Relaxed crystal structures

TaNb3In2C2 (P3m1), relaxed in r2SCAN:
{"group": "P3m1", "cell": {"a": 3.174, "c": 14.444}, "sites": [["Ta", "1a", 0, 0, 0], ["Nb", "1a", 0, 0, 0.334], ["Nb", "1b", "1/3", "2/3", 0.4995], ["Nb", "1b", "1/3", "2/3", 0.8349], ["In", "1a", 0, 0, 0.6673], ["In", "1b", "1/3", "2/3", 0.167], ["C", "1c", "2/3", "1/3", 0.4169], ["C", "1c", "2/3", "1/3", 0.9188]]}

Ti3TaAl2C2 (P3m1), relaxed in r2SCAN:
{"group": "P3m1", "cell": {"a": 3.052, "c": 13.804}, "sites": [["Ti", "1a", 0, 0, 0], ["Ti", "1a", 0, 0, 0.33], ["Ti", "1b", "1/3", "2/3", 0.4972], ["Ta", "1b", "1/3", "2/3", 0.8245], ["Al", "1a", 0, 0, 0.6605], ["Al", "1b", "1/3", "2/3", 0.1651], ["C", "1c", "2/3", "1/3", 0.4131], ["C", "1c", "2/3", "1/3", 0.9174]]}
